Relaxed structures: Cmc21 Ag2GeS3(110) on P21/c TaON(11-1)

2 cells of Ag2GeS3(110) on 2 of TaON(11-1), with [1-10] along [101]; the film is strained by −0.8% and −4.6% in the plane and +3.4% along its normal. The learned potential PET-MAD placed the film on the substrate, for up to three pairs of terminations. DFT then relaxed up to 6 Å on each side of the interface, with the rest of the substrate held and the rest of the film rigid, and the same atoms of each slab alone.

The interface (32 Ag, 16 Ge, 48 N, 48 O, 48 S and 48 Ta atoms), relaxed in r2SCAN+rVV10:
240
Lattice="6.5438 0 0 -0.3362 12.6887 0 0 0 56" pbc="T T F"
O 4.089 2.143 6.847
O 0.649 8.487 6.847
N 1.186 1.317 7.145
N 4.29 7.661 7.145
N 5.754 4.385 7.189
N 2.314 10.729 7.189
O 5.665 0.135 7.603
Ta 5.869 2.36 7.614
O 2.225 6.479 7.603
Ta 2.429 8.705 7.614
O 2.901 4.214 7.896
Ta 4.271 5.789 7.857
O 6.005 10.558 7.896
Ta 0.831 12.133 7.857
Ta 2.66 2.187 8.192
Ta 0.931 5.063 8.16
Ta 5.764 8.532 8.192
Ta 4.035 11.407 8.16
N 3.007 0.143 8.626
N 6.111 6.487 8.626
N 0.81 3.153 8.864
N 3.914 9.498 8.864
O 4.774 2.341 9.212
O 1.334 8.686 9.212
O 3.967 6.031 9.788
O 0.528 12.375 9.788
N 1.282 5.365 10.177
N 4.386 11.709 10.177
N 2.562 2.02 10.362
N 5.666 8.365 10.362
Ta 5.969 6.264 10.667
Ta 2.529 12.609 10.667
Ta 1.175 3.397 10.908
O 5.7 4.272 10.877
Ta 4.279 9.741 10.908
O 2.26 10.617 10.877
Ta 4.399 2.723 11.134
Ta 0.959 9.067 11.134
O 6.407 1.862 11.22
O 2.967 8.206 11.22
Ta 2.67 6.247 11.407
Ta 5.774 12.591 11.407
N 3.019 4.136 11.663
N 6.123 10.48 11.663
N 4.255 0.787 11.89
N 0.815 7.132 11.89
O 1.554 0.071 12.222
O 4.658 6.415 12.222
O 0.877 3.72 12.894
O 3.981 10.065 12.894
N 4.733 3.007 13.228
N 1.293 9.351 13.228
N 2.523 6.002 13.459
N 5.626 12.346 13.459
Ta 2.867 3.895 13.716
Ta 5.971 10.239 13.716
O 2.597 1.918 13.946
O 5.701 8.262 13.946
Ta 4.587 1.079 13.989
Ta 1.147 7.424 13.989
Ta 1.284 0.358 14.191
O 6.378 5.863 14.234
Ta 4.388 6.702 14.191
O 2.938 12.207 14.234
Ta 6.108 3.886 14.465
Ta 2.668 10.23 14.465
N 6.453 1.779 14.722
N 3.013 8.124 14.722
N 4.243 4.774 14.952
N 0.803 11.119 14.952
O 1.554 4.061 15.286
O 4.658 10.405 15.286
O 4.317 1.366 15.959
O 0.877 7.71 15.959
N 1.629 0.652 16.293
N 4.733 6.997 16.293
N 5.963 3.648 16.524
N 2.523 9.992 16.524
Ta 6.307 1.541 16.781
Ta 2.867 7.885 16.781
O 2.597 5.908 17.011
O 5.701 12.252 17.011
Ta 4.587 5.069 17.054
Ta 1.147 11.414 17.054
O 3.274 3.509 17.299
Ta 1.284 4.348 17.256
O -0.166 9.853 17.299
Ta 4.388 10.692 17.256
Ta 3.004 1.532 17.53
Ta 6.108 7.876 17.53
N -0.091 5.769 17.787
N 3.013 12.114 17.787
N 1.139 2.42 18.017
N 4.243 8.765 18.017
O 4.994 1.707 18.351
O 1.554 8.051 18.351
O 4.317 5.356 19.024
O 0.877 11.701 19.024
N 1.611 4.641 19.352
N 4.734 10.996 19.359
N 2.856 1.288 19.595
N 5.959 7.634 19.579
Ta 6.307 5.543 19.829
Ta 2.861 11.868 19.845
Ta 1.466 2.71 20.134
O 6.02 3.565 20.07
Ta 4.59 9.059 20.109
O 2.591 9.912 20.067
Ta 4.71 2.02 20.317
Ta 1.28 8.351 20.343
O 0.164 1.15 20.364
O 3.268 7.51 20.353
Ta 2.973 5.535 20.565
Ta 6.14 11.841 20.596
N 3.319 3.421 20.846
N -0.094 9.745 20.843
N 4.602 0.057 21.074
N 1.128 6.424 21.083
O 4.96 5.747 21.377
O 1.581 12.071 21.476
O 1.159 2.988 22.103
O 4.301 9.373 22.066
N 5.011 2.293 22.384
N 1.653 8.638 22.456
N 2.816 5.268 22.592
N 5.993 11.572 22.634
Ta 3.172 3.207 22.93
Ta 4.907 0.289 23.041
Ta -0.225 9.518 22.975
Ta 1.527 6.69 23.174
O 2.939 1.207 23.257
Ta 4.705 5.95 23.288
O 6.105 7.476 23.263
O 0.133 5.118 23.391
Ta 1.223 12.397 23.458
Ta 6.336 3.125 23.648
O 3.337 11.575 23.644
Ta 3.189 9.37 23.741
N 0.072 1.03 23.929
N 3.383 7.378 23.915
N 4.535 4.124 24.055
N 1.193 10.394 24.237
O 5.05 9.561 24.397
O 1.811 3.333 24.51
S 1.393 6.324 25.806
S 2.111 0.111 26.028
Ge 1.449 4.123 26.093
Ge 1.359 10.647 26.076
S 6.038 3.137 26.248
S 3.06 9.318 26.396
Ag 6.022 7.602 26.761
Ag 6.382 0.668 26.884
S -0.118 10.004 27.534
S 2.644 3.635 27.833
Ag 5.108 4.333 28.207
Ag 1.993 7.799 28.244
S 4.472 0.295 28.439
S 4.353 6.686 28.422
Ag 3.909 10.502 28.431
Ag 2.075 1.393 28.61
Ag 1.196 10.236 29.72
Ag 1.215 4.188 29.812
Ge 5.544 0.761 30.277
S 0.945 6.707 30.258
Ge 5.356 7.175 30.28
S 1.064 0.096 30.387
S 5.151 9.481 30.441
S 5.438 3.095 30.459
S 2.162 3.442 32.141
S 4.32 6.279 32.096
S 1.994 9.786 32.141
S 4.152 12.624 32.096
Ge 4.256 3.969 32.22
Ge 4.088 10.313 32.22
Ag 2.192 0.955 32.523
Ag 2.024 7.3 32.523
S 5.261 3.469 34.076
S 5.093 9.813 34.076
Ag 5.15 0.988 34.327
Ag 1.201 4.098 34.344
Ag 4.982 7.332 34.327
Ag 1.033 10.442 34.344
S 1.032 0.235 34.608
S 0.864 6.579 34.608
Ag 4.135 4.192 36.169
Ag 3.967 10.536 36.169
Ge 2.038 0.797 36.448
Ge 1.869 7.141 36.448
S 4.143 0.332 36.517
S 3.975 6.676 36.517
S 1.861 3.106 36.587
S 1.693 9.451 36.587
S 5.264 3.442 38.347
S 0.878 6.279 38.302
S 5.096 9.786 38.347
S 0.71 12.624 38.302
Ge 0.814 3.969 38.426
Ge 0.646 10.313 38.426
Ag 5.294 0.955 38.729
Ag 5.126 7.3 38.729
S 1.819 3.469 40.282
S 1.651 9.813 40.282
Ag 1.708 0.988 40.533
Ag 1.54 7.332 40.533
Ag 4.302 4.098 40.55
Ag 4.134 10.442 40.55
S 4.134 0.235 40.815
S 3.966 6.579 40.815
Ag 0.693 4.192 42.375
Ag 0.525 10.536 42.375
S 0.701 0.332 42.723
Ge 5.139 0.797 42.654
S 0.533 6.676 42.723
Ge 4.971 7.141 42.654
S 4.962 3.106 42.793
S 4.794 9.451 42.793
S 1.809 3.47 44.549
S 3.996 6.286 44.536
S 1.641 9.814 44.549
S 3.828 12.63 44.536
Ge 3.914 3.963 44.631
Ge 3.746 10.307 44.631
Ag 1.815 0.977 44.926
Ag 1.647 7.322 44.926
S 4.913 3.395 46.477
S 4.745 9.739 46.477
Ag 0.848 4.006 46.802
Ag 0.679 10.35 46.802
Ag 4.872 0.866 46.882
Ag 4.704 7.21 46.882
S 0.796 0.198 47.067
S 0.628 6.542 47.067
Ag 3.432 4.497 48.128
Ag 3.264 10.841 48.128
Ge 2.026 1.289 48.469
Ge 1.857 7.633 48.469
S 1.428 3.204 49.15
S 1.26 9.549 49.15
S 3.838 0.406 49.165
S 3.67 6.75 49.165

The strained slab of Cmc21 Ag2GeS3(110) alone (32 Ag, 16 Ge and 48 S atoms), relaxed in r2SCAN+rVV10:
96
Lattice="6.5438 0 0 -0.3362 12.6887 0 0 0 38.4" pbc="T T F"
S 5.602 3.427 7.528
S 1.364 6.312 7.478
S 5.435 9.775 7.523
S 1.201 12.657 7.476
Ge 0.821 4.401 8.233
Ge 0.655 10.747 8.23
Ag 6.088 1.157 8.467
Ag 5.916 7.507 8.467
S 2.112 3.383 9.642
S 1.942 9.728 9.643
Ag 4.594 4.084 9.736
Ag 4.424 10.425 9.73
Ag 2.084 0.828 9.804
Ag 1.913 7.173 9.804
S 4.524 0.229 10.177
S 4.355 6.575 10.176
Ag 1.065 4.233 11.751
Ag 0.895 10.576 11.752
Ge 5.511 0.827 12.025
Ge 5.342 7.173 12.025
S 1.085 0.371 12.082
S 5.277 3.141 12.116
S 0.915 6.716 12.082
S 5.107 9.486 12.114
S 2.177 3.466 13.91
S 4.335 6.304 13.865
S 2.009 9.811 13.91
S 4.167 12.649 13.865
Ge 4.272 3.994 13.989
Ge 4.104 10.338 13.989
Ag 2.208 0.98 14.292
Ag 2.04 7.325 14.292
S 5.277 3.494 15.845
S 5.108 9.838 15.845
Ag 5.165 1.013 16.096
Ag 1.216 4.123 16.113
Ag 4.997 7.357 16.096
Ag 1.048 10.467 16.113
S 1.048 0.26 16.378
S 0.88 6.604 16.378
Ag 4.15 4.217 17.938
Ag 3.982 10.561 17.938
Ge 2.053 0.822 18.217
Ge 1.885 7.166 18.217
S 4.159 0.357 18.286
S 3.991 6.701 18.286
S 1.876 3.131 18.356
S 1.708 9.476 18.356
S 5.279 3.466 20.116
S 0.893 6.304 20.072
S 5.111 9.811 20.116
S 0.725 12.649 20.072
Ge 0.83 3.994 20.196
Ge 0.662 10.338 20.196
Ag 5.309 0.98 20.499
Ag 5.141 7.325 20.499
S 1.835 3.494 22.052
S 1.666 9.838 22.052
Ag 1.723 1.013 22.303
Ag 4.318 4.123 22.32
Ag 1.555 7.357 22.303
Ag 4.15 10.467 22.32
S 4.15 0.26 22.584
S 3.982 6.604 22.584
Ag 0.708 4.217 24.144
Ag 0.54 10.561 24.144
Ge 5.155 0.822 24.424
Ge 4.987 7.166 24.424
S 0.717 0.357 24.492
S 0.548 6.701 24.492
S 4.978 3.131 24.563
S 4.81 9.476 24.563
S 1.825 3.495 26.319
S 4.012 6.311 26.305
S 1.657 9.839 26.319
S 3.844 12.655 26.305
Ge 3.93 3.988 26.4
Ge 3.761 10.332 26.4
Ag 1.83 1.002 26.696
Ag 1.662 7.347 26.696
S 4.929 3.42 28.246
S 4.761 9.764 28.246
Ag 0.863 4.031 28.571
Ag 0.695 10.375 28.571
Ag 4.888 0.891 28.651
Ag 4.72 7.235 28.651
S 0.812 0.223 28.837
S 0.644 6.567 28.837
Ag 3.447 4.522 29.898
Ag 3.279 10.866 29.898
Ge 2.041 1.314 30.239
Ge 1.873 7.658 30.239
S 3.853 0.431 30.935
S 1.443 3.229 30.919
S 3.685 6.775 30.935
S 1.275 9.574 30.919
